Relaxed structures: C2/c Bi2Se3O10(110) on Fm-3m BaS(100)

3 cells of Bi2Se3O10(110) on 10 of BaS(100), with [1-10] along [011]; the film is strained by +3.9% and −0.1% in the plane and −1.2% along its normal. The learned potential PET-MAD placed the film on the substrate, for up to three pairs of terminations. DFT then relaxed up to 6 Å on each side of the interface, with the rest of the substrate held and the rest of the film rigid, and the same atoms of each slab alone.

The interface (60 Ba, 36 Bi, 180 O, 60 S and 54 Se atoms), relaxed in r2SCAN+rVV10:
390
Lattice="9.034 0 0 0 22.585 0 0 0 51.2" pbc="T T F"
S 0.002 0.002 6.812
S 4.519 0.002 6.812
Ba 2.262 2.259 6.806
Ba 6.779 2.259 6.806
S 0.002 4.519 6.812
S 4.519 4.519 6.812
Ba 2.262 6.776 6.806
Ba 6.779 6.776 6.806
S 0.002 9.036 6.812
S 4.519 9.036 6.812
Ba 2.262 11.293 6.806
Ba 6.779 11.293 6.806
S 0.002 13.553 6.812
S 4.519 13.553 6.812
Ba 2.262 15.81 6.806
Ba 6.779 15.81 6.806
S 0.002 18.07 6.812
S 4.519 18.07 6.812
Ba 2.262 20.327 6.806
Ba 6.779 20.327 6.806
Ba 0.004 0.004 9.946
Ba 4.521 0.004 9.946
S 2.26 2.264 9.938
S 6.777 2.264 9.938
Ba 0.004 4.521 9.946
Ba 4.521 4.521 9.946
S 2.26 6.781 9.938
S 6.777 6.781 9.938
Ba 0.004 9.038 9.946
Ba 4.521 9.038 9.946
S 2.26 11.298 9.938
S 6.777 11.298 9.938
Ba 0.004 13.555 9.946
Ba 4.521 13.555 9.946
S 2.26 15.815 9.938
S 6.777 15.815 9.938
Ba 0.004 18.072 9.946
Ba 4.521 18.072 9.946
S 2.26 20.332 9.938
S 6.777 20.332 9.938
S 0 0 13.155
S 4.517 0 13.155
Ba 2.259 2.259 13.155
Ba 6.775 2.259 13.155
S 0 4.517 13.155
S 4.517 4.517 13.155
Ba 2.259 6.775 13.155
Ba 6.775 6.775 13.155
S 0 9.034 13.155
S 4.517 9.034 13.155
Ba 2.259 11.292 13.155
Ba 6.775 11.292 13.155
S 0 13.551 13.155
S 4.517 13.551 13.155
Ba 2.259 15.809 13.155
Ba 6.775 15.809 13.155
S 0 18.068 13.155
S 4.517 18.068 13.155
Ba 2.259 20.326 13.155
Ba 6.775 20.326 13.155
Ba 0 0 16.349
Ba 4.517 0 16.349
S 2.259 2.259 16.349
S 6.775 2.259 16.349
Ba 0 4.517 16.349
Ba 4.517 4.517 16.349
S 2.259 6.775 16.349
S 6.775 6.775 16.349
Ba 0 9.034 16.349
Ba 4.517 9.034 16.349
S 2.259 11.292 16.349
S 6.775 11.292 16.349
Ba 0 13.551 16.349
Ba 4.517 13.551 16.349
S 2.259 15.809 16.349
S 6.775 15.809 16.349
Ba 0 18.068 16.349
Ba 4.517 18.068 16.349
S 2.259 20.326 16.349
S 6.775 20.326 16.349
S 4.532 0.005 19.43
Ba 2.255 6.751 19.395
Ba 6.751 2.264 19.521
Ba 2.265 11.281 19.549
Ba 6.748 11.285 19.519
S 4.553 18.057 19.542
Ba 2.267 20.336 19.478
Ba 6.835 20.318 19.529
S 0.002 0.033 19.561
Ba 2.259 2.276 19.562
S 4.497 4.532 19.6
S 8.998 4.531 19.569
Ba 6.718 6.766 19.642
S 9.015 9.038 19.597
S 8.999 13.536 19.646
S 4.559 13.559 19.608
Ba 2.276 15.852 19.59
Ba 6.811 15.856 19.59
S 0.04 18.052 19.582
S 4.492 9.03 19.653
S 2.188 6.444 22.398
S 2.344 20.467 22.519
Ba 4.609 22.577 22.517
S 2.204 2.25 22.645
S 2.224 11.217 22.6
S 6.939 20.374 22.585
S 6.725 2.194 22.727
Ba 8.807 4.322 22.714
S 2.303 15.867 22.742
Ba 0.025 0 22.785
S 6.766 6.796 22.771
Ba 0.028 9.042 22.784
S 6.651 11.198 22.824
Ba 0.137 13.567 22.834
Ba 4.296 13.583 22.799
Ba 4.637 18.261 22.809
S 7.034 16.087 22.898
Ba 0.234 18.263 22.956
Ba 4.523 4.323 23.149
Ba 4.389 8.927 23.083
O 6.566 13.715 24.286
Se 1.694 6.301 24.58
O 2.537 7.778 24.854
Se 6.719 12.116 24.96
O 4.343 19.677 25.047
O 2.715 5.065 25.073
O 8.404 12.042 25.142
O 4.097 22.336 25.114
O 5.194 17.132 25.226
Se 3.186 20.824 25.328
O 3.888 12.661 25.363
Bi 6.918 15.575 25.525
O 0.188 9.025 25.61
O 4.095 9.973 25.737
O 1.128 18.231 25.713
O 3.067 2.462 26.041
Se 7.538 9.094 25.998
Se 1.396 1.99 26.075
O 7.947 4.775 26.21
Se 3.911 16.558 26.207
Se 3.598 11.42 26.376
O 4.848 15.084 26.431
O 7.441 2.065 26.522
O 5.42 3.756 26.531
O 1.487 0.374 26.551
Bi 4.787 1.156 26.641
O 7.293 7.544 26.591
O 2.002 11.239 26.77
O 0.291 20.579 26.773
Se 7.026 3.595 26.923
Bi 2.067 8.567 26.871
O 6.821 13.361 26.877
O 1.258 6.411 26.982
O 7.843 18.316 27.046
Se 0.337 18.913 26.972
O 4.06 7.054 27.148
O 0.455 14.614 27.07
O 3.397 20.767 27.07
O 6.388 21.986 27.201
O 7.423 10.134 27.338
O 1.049 2.946 27.47
Bi 2.656 4.581 27.619
Bi 8.626 12.158 27.591
O 4.138 17.526 27.59
Bi 5.461 19.371 27.711
O 4.437 11.671 27.797
Bi 8.396 6.374 28.086
Bi 5.31 13.852 28.34
O 2.845 15.086 28.328
Bi 1.739 21.521 28.332
O 1.188 18.839 28.409
O 3.539 0.644 28.476
Se 1.231 14.806 28.514
O 6.595 15.76 28.486
O 8.708 0.143 28.639
O 7.201 3.865 28.563
O 0.461 8.353 28.555
Se 4.45 7.218 28.746
Se 7.127 22.247 28.672
O 6.021 7.559 29.048
O 1.085 4.908 29.273
O 3.657 8.569 29.329
O 7.037 12.465 29.286
O 0.924 13.411 29.343
O 4.025 19.974 29.292
O 6.426 0.953 29.427
O 0.689 16.099 29.402
O 6.955 20.798 29.417
O 3.288 3.1 29.468
O 3.928 5.848 29.485
O 6.116 18.208 29.515
O 0.133 10.754 29.648
Se 6.532 16.629 29.945
Se 3.545 1.547 29.989
Bi 8.576 2.461 30.086
Se 0.486 9.197 30.07
Bi 5.689 9.887 30.139
Bi 2.584 17.459 30.084
O 1.925 1.028 30.516
O 7.948 8.556 30.516
O 4.936 16.084 30.516
Se 1.5 5.15 30.946
O 7.028 5.711 30.932
Se 7.523 12.679 30.946
O 4.016 13.24 30.932
Se 4.512 20.207 30.946
O 1.005 20.768 30.932
O 0.681 6.609 31.199
O 6.704 14.137 31.199
O 3.693 21.666 31.199
O 6.806 3.033 31.293
O 3.795 10.561 31.293
O 0.783 18.09 31.293
Se 5.992 4.494 31.549
Se 2.981 12.022 31.549
Se 9.004 19.551 31.549
O 0.474 3.926 31.565
O 6.497 11.454 31.565
O 3.485 18.983 31.565
O 8.573 1.095 31.974
O 5.561 8.623 31.974
O 2.55 16.151 31.974
Bi 7.908 7.246 32.369
Bi 4.897 14.774 32.369
Bi 1.885 22.302 32.369
Se 6.991 0.574 32.543
Se 3.979 8.102 32.543
Se 0.968 15.631 32.543
O 3.822 1.267 32.849
O 0.811 8.795 32.849
O 6.833 16.323 32.849
O 4.359 6.485 32.88
O 1.348 14.013 32.88
O 7.371 21.541 32.88
O 3.432 3.971 33.075
O 0.42 11.499 33.075
O 6.443 19.028 33.075
O 6.406 4.661 33.251
O 3.394 12.19 33.251
O 0.383 19.718 33.251
Se 3.223 2.491 33.778
O 0.221 5.786 33.786
Se 0.211 10.02 33.778
O 6.244 13.314 33.786
Se 6.234 17.548 33.778
O 3.232 20.842 33.786
O 1.648 2.028 33.989
O 7.67 9.557 33.989
O 4.659 17.085 33.989
O 7.013 1.355 34.069
O 4.002 8.884 34.069
O 0.991 16.412 34.069
Bi 8.449 3.119 34.297
Bi 5.437 10.648 34.297
Bi 2.426 18.176 34.297
Bi 4.822 5.348 34.725
Bi 1.81 12.876 34.725
Bi 7.833 20.404 34.725
O 2.589 6.436 35.034
O 6.25 7.11 34.957
O 8.612 13.964 35.034
O 3.239 14.638 34.957
O 5.6 21.492 35.034
O 0.227 22.167 34.957
O 4.021 2.677 35.221
Se 1.012 5.976 35.234
O 1.01 10.205 35.221
Se 7.034 13.504 35.234
O 7.032 17.734 35.221
Se 4.023 21.032 35.234
O 6.862 3.798 35.775
O 3.851 11.326 35.775
O 0.839 18.855 35.775
O 0.796 4.498 35.94
O 6.819 12.026 35.94
O 3.807 19.555 35.94
O 8.905 1.983 36.142
O 5.894 9.511 36.142
O 2.882 17.04 36.142
O 0.409 7.203 36.156
O 6.431 14.732 36.156
O 3.42 22.26 36.156
Se 0.247 0.367 36.483
Se 6.27 7.895 36.483
Se 3.259 15.423 36.483
Bi 5.355 1.224 36.655
Bi 2.344 8.752 36.655
Bi 8.367 16.28 36.655
O 4.686 7.379 37.046
O 1.675 14.907 37.046
O 7.697 22.435 37.046
Se 7.272 3.973 37.475
O 3.766 4.534 37.462
Se 4.261 11.501 37.475
O 0.754 12.062 37.462
Se 1.25 19.029 37.475
O 6.777 19.59 37.462
O 6.453 5.432 37.728
O 3.442 12.96 37.728
O 0.431 20.488 37.728
O 3.544 1.856 37.822
O 0.533 9.384 37.822
O 6.556 16.912 37.822
O 6.246 2.748 38.095
Se 2.73 3.316 38.079
O 3.235 10.277 38.095
Se 8.753 10.845 38.079
O 0.223 17.805 38.095
Se 5.742 18.373 38.079
O 2.3 7.445 38.504
O 8.322 14.974 38.504
O 5.311 22.502 38.504
Bi 4.632 6.031 38.921
Bi 1.621 13.559 38.921
Bi 7.643 21.087 38.921
Se 0.699 6.898 38.982
Se 6.722 14.426 38.982
Se 3.711 21.955 38.982
O 1.077 5.325 39.405
O 7.099 12.854 39.405
O 4.088 20.382 39.405
O 0.282 2.659 39.486
O 6.305 10.188 39.486
O 3.293 17.716 39.486
O 6.699 7.456 39.679
O 3.687 14.984 39.679
O 0.676 22.512 39.679
O 3.161 3.496 39.76
O 0.149 11.024 39.76
O 6.172 18.553 39.76
O 7.4 0.914 40.281
Se 9.008 1.284 40.316
O 5.879 4.548 40.332
O 4.389 8.442 40.281
Se 5.996 8.812 40.316
O 2.868 12.076 40.332
O 1.378 15.971 40.281
Se 2.985 16.34 40.316
O 8.89 19.605 40.332
O 3.694 0.188 40.51
O 0.682 7.717 40.51
O 6.705 15.245 40.51
Bi 5.278 1.948 40.802
Bi 2.266 9.476 40.802
Bi 8.289 17.005 40.802
Bi 1.581 4.136 41.31
Bi 7.604 11.664 41.31
Bi 4.592 19.193 41.31
O 3.172 5.73 41.5
O 0.161 13.258 41.5
O 6.183 20.787 41.5
O 8.202 4.996 41.631
O 5.19 12.524 41.631
O 2.179 20.053 41.631
O 0.569 1.551 41.844
Se 6.576 4.761 41.828
O 6.592 9.079 41.844
Se 3.565 12.289 41.828
O 3.58 16.607 41.844
Se 0.554 19.817 41.828
O 3.475 2.149 42.183
O 0.464 9.678 42.183
O 6.487 17.206 42.183
O 5.846 0.69 42.546
O 6.259 3.294 42.525
Bi 8.402 7.494 42.455
O 2.835 8.218 42.546
O 3.247 10.822 42.525
Bi 5.39 15.023 42.455
O 8.858 15.747 42.546
O 0.236 18.35 42.525
Bi 2.379 22.551 42.455
O 6.038 6.057 42.662
O 3.027 13.585 42.662
O 0.015 21.114 42.662
O 1.161 6.226 43.002
Se 2.852 6.59 42.963
O 7.183 13.755 43.002
Se 8.875 14.118 42.963
O 4.172 21.283 43.002
Se 5.863 21.646 42.963
O 2.299 3.81 43.747
O 8.321 11.338 43.747
O 5.31 18.867 43.747
Se 3.427 2.609 43.916
Se 0.416 10.137 43.916
Se 6.439 17.666 43.916
O 2.599 1.179 44.347
O 8.622 8.707 44.347
O 5.611 16.235 44.347

The strained slab of C2/c Bi2Se3O10(110) alone (36 Bi, 180 O and 54 Se atoms), relaxed in r2SCAN+rVV10:
270
Lattice="9.034 0 0 0 22.585 0 0 0 33.6" pbc="T T F"
O 1.649 7.282 6.963
O 7.671 14.81 6.963
O 4.661 22.338 6.964
Se 0.771 5.884 7.398
Se 6.794 13.412 7.397
Se 3.782 20.94 7.397
O 1.857 4.653 7.592
O 7.88 12.18 7.591
O 4.868 19.709 7.592
O 3.035 2.249 8.308
O 0.023 9.779 8.308
O 6.047 17.306 8.308
Se 1.347 1.902 8.361
Se 7.369 9.431 8.361
Se 4.359 16.96 8.36
O 7.234 2.409 8.706
O 4.221 9.937 8.706
O 1.21 17.465 8.706
O 1.351 0.273 8.782
Bi 4.841 0.983 8.845
O 7.066 5.173 8.791
O 7.374 7.803 8.783
Bi 1.829 8.512 8.845
O 4.054 12.701 8.791
O 4.364 15.331 8.782
Bi 7.852 16.04 8.845
O 1.042 20.229 8.791
O 0.741 6.378 9.127
O 6.763 13.905 9.127
O 3.752 21.433 9.127
Se 6.69 3.723 9.501
O 3.622 6.954 9.504
Se 3.678 11.251 9.5
O 0.61 14.481 9.506
Se 0.666 18.779 9.501
O 6.633 22.01 9.506
O 5.059 3.524 9.65
O 2.047 11.052 9.65
O 8.069 18.58 9.651
O 1.049 2.754 9.837
O 7.071 10.284 9.836
O 4.06 17.811 9.837
Bi 2.643 4.341 10.03
Bi 8.665 11.87 10.03
Bi 5.654 19.398 10.031
Bi 7.975 6.551 10.513
Bi 4.963 14.08 10.513
Bi 1.952 21.608 10.513
O 3.543 0.774 10.814
O 0.532 8.302 10.814
O 6.555 15.83 10.814
O 8.86 0.034 11.039
O 7.343 3.949 11.014
Se 4.239 7.213 11.024
O 5.849 7.563 11.038
O 4.332 11.477 11.013
Se 1.227 14.74 11.026
O 2.837 15.09 11.039
O 1.32 19.005 11.013
Se 7.25 22.269 11.026
O 1.065 4.985 11.567
O 7.087 12.514 11.567
O 4.076 20.042 11.567
O 6.57 1.042 11.677
O 3.559 8.571 11.676
O 0.547 16.098 11.678
O 3.928 5.835 11.847
O 0.917 13.362 11.849
O 6.94 20.891 11.848
O 3.17 3.171 11.918
O 0.158 10.7 11.918
O 6.181 18.227 11.918
Se 3.533 1.593 12.341
Se 0.521 9.122 12.341
Se 6.544 16.65 12.341
Bi 8.624 2.474 12.408
Bi 5.612 10.002 12.408
Bi 2.601 17.531 12.408
O 1.929 1.052 12.819
O 7.951 8.581 12.819
O 4.94 16.109 12.819
Se 1.504 5.175 13.248
O 7.031 5.736 13.235
Se 7.526 12.703 13.248
O 4.02 13.264 13.235
Se 4.515 20.231 13.248
O 1.008 20.792 13.235
O 0.685 6.633 13.501
O 6.707 14.162 13.501
O 3.696 21.69 13.501
O 6.809 3.058 13.595
O 3.798 10.586 13.595
O 0.787 18.114 13.595
O 0.477 3.95 13.868
Se 5.996 4.518 13.852
O 6.5 11.479 13.868
Se 2.984 12.047 13.852
O 3.489 19.007 13.868
Se 9.007 19.575 13.852
O 8.576 1.119 14.277
O 5.565 8.647 14.277
O 2.554 16.176 14.277
Bi 7.911 7.27 14.672
Bi 4.9 14.799 14.672
Bi 1.889 22.327 14.672
Se 6.994 0.598 14.845
Se 3.983 8.127 14.845
Se 0.972 15.655 14.845
O 3.825 1.291 15.152
O 4.363 6.509 15.182
O 0.814 8.819 15.152
O 1.351 14.038 15.182
O 6.837 16.348 15.152
O 7.374 21.566 15.182
O 3.435 3.995 15.377
O 0.424 11.524 15.377
O 6.446 19.052 15.377
O 6.409 4.686 15.553
O 3.398 12.214 15.553
O 0.386 19.742 15.553
Se 3.226 2.515 16.08
O 0.225 5.81 16.088
Se 0.215 10.044 16.08
O 6.247 13.338 16.088
Se 6.237 17.572 16.08
O 3.236 20.867 16.088
O 1.651 2.053 16.291
O 7.674 9.581 16.291
O 4.662 17.109 16.291
O 7.017 1.38 16.372
O 4.006 8.908 16.372
O 0.994 16.437 16.372
Bi 8.452 3.144 16.599
Bi 5.441 10.672 16.599
Bi 2.429 18.201 16.599
Bi 4.825 5.372 17.027
Bi 1.814 12.9 17.027
Bi 7.836 20.429 17.027
O 2.592 6.46 17.336
O 6.253 7.135 17.26
O 8.615 13.989 17.336
O 3.242 14.663 17.26
O 5.604 21.517 17.336
O 0.231 22.191 17.26
O 4.024 2.701 17.523
Se 1.015 6 17.536
O 1.013 10.23 17.523
Se 7.038 13.528 17.536
O 7.036 17.758 17.523
Se 4.026 21.057 17.536
O 6.865 3.822 18.078
O 3.854 11.351 18.078
O 0.843 18.879 18.078
O 0.799 4.522 18.243
O 6.822 12.051 18.243
O 3.811 19.579 18.243
O 8.909 2.007 18.445
O 5.897 9.536 18.445
O 2.886 17.064 18.445
O 0.412 7.228 18.459
O 6.435 14.756 18.459
O 3.423 22.284 18.459
Se 0.251 0.391 18.786
Se 6.273 7.919 18.786
Se 3.262 15.448 18.786
Bi 5.359 1.248 18.957
Bi 2.348 8.777 18.957
Bi 8.37 16.305 18.957
O 4.689 7.403 19.348
O 1.678 14.931 19.348
O 7.701 22.46 19.348
Se 7.276 3.997 19.778
O 3.769 4.558 19.764
Se 4.264 11.525 19.778
O 0.758 12.086 19.764
Se 1.253 19.054 19.778
O 6.78 19.615 19.764
O 6.457 5.456 20.031
O 3.445 12.984 20.031
O 0.434 20.513 20.031
O 3.548 1.88 20.125
O 0.536 9.408 20.125
O 6.559 16.937 20.125
O 6.249 2.773 20.397
Se 2.734 3.341 20.381
O 3.238 10.301 20.397
Se 8.756 10.869 20.381
O 0.227 17.83 20.397
Se 5.745 18.398 20.381
O 2.303 7.47 20.806
O 8.326 14.998 20.806
O 5.314 22.526 20.806
Bi 4.636 6.055 21.223
Bi 1.624 13.583 21.223
Bi 7.647 21.112 21.223
Se 0.703 6.922 21.284
Se 6.725 14.451 21.284
Se 3.714 21.979 21.284
O 1.08 5.35 21.707
O 7.103 12.878 21.707
O 4.091 20.406 21.707
O 0.285 2.684 21.788
O 6.308 10.212 21.788
O 3.297 17.74 21.788
O 6.702 7.48 21.982
O 3.691 15.008 21.982
O 0.679 22.537 21.982
O 3.164 3.52 22.063
O 0.153 11.049 22.063
O 6.175 18.577 22.063
O 7.404 0.938 22.584
Se 9.011 1.308 22.619
O 5.882 4.573 22.634
O 4.392 8.467 22.584
Se 6 8.836 22.619
O 2.871 12.101 22.634
O 1.381 15.995 22.584
Se 2.988 16.365 22.619
O 8.894 19.629 22.634
O 3.697 0.213 22.812
O 0.686 7.741 22.812
O 6.708 15.269 22.812
Bi 5.281 1.972 23.104
Bi 2.27 9.501 23.104
Bi 8.293 17.029 23.104
Bi 1.584 4.161 23.612
Bi 7.607 11.689 23.612
Bi 4.596 19.217 23.612
O 3.175 5.754 23.802
O 0.164 13.283 23.802
O 6.187 20.811 23.802
O 8.205 5.02 23.933
O 5.194 12.549 23.933
O 2.182 20.077 23.933
O 0.573 1.575 24.147
Se 6.58 4.785 24.131
O 6.595 9.103 24.147
Se 3.568 12.313 24.131
O 3.584 16.632 24.147
Se 0.557 19.842 24.131
O 3.478 2.174 24.485
O 0.467 9.702 24.485
O 6.49 17.23 24.485
O 5.85 0.714 24.848
O 6.262 3.318 24.828
Bi 8.405 7.519 24.757
O 2.838 8.243 24.848
O 3.251 10.846 24.828
Bi 5.394 15.047 24.757
O 8.861 15.771 24.848
O 0.239 18.375 24.828
Bi 2.382 22.576 24.757
O 6.042 6.081 24.965
O 3.03 13.61 24.965
O 0.019 21.138 24.965
O 1.164 6.251 25.305
Se 2.855 6.614 25.265
O 7.187 13.779 25.305
Se 8.878 14.142 25.265
O 4.175 21.307 25.305
Se 5.867 21.671 25.265
O 2.302 3.834 26.049
O 8.325 11.363 26.049
O 5.313 18.891 26.049
Se 3.431 2.634 26.218
Se 0.419 10.162 26.218
Se 6.442 17.69 26.218
O 2.603 1.203 26.65
O 8.626 8.731 26.65
O 5.614 16.26 26.65
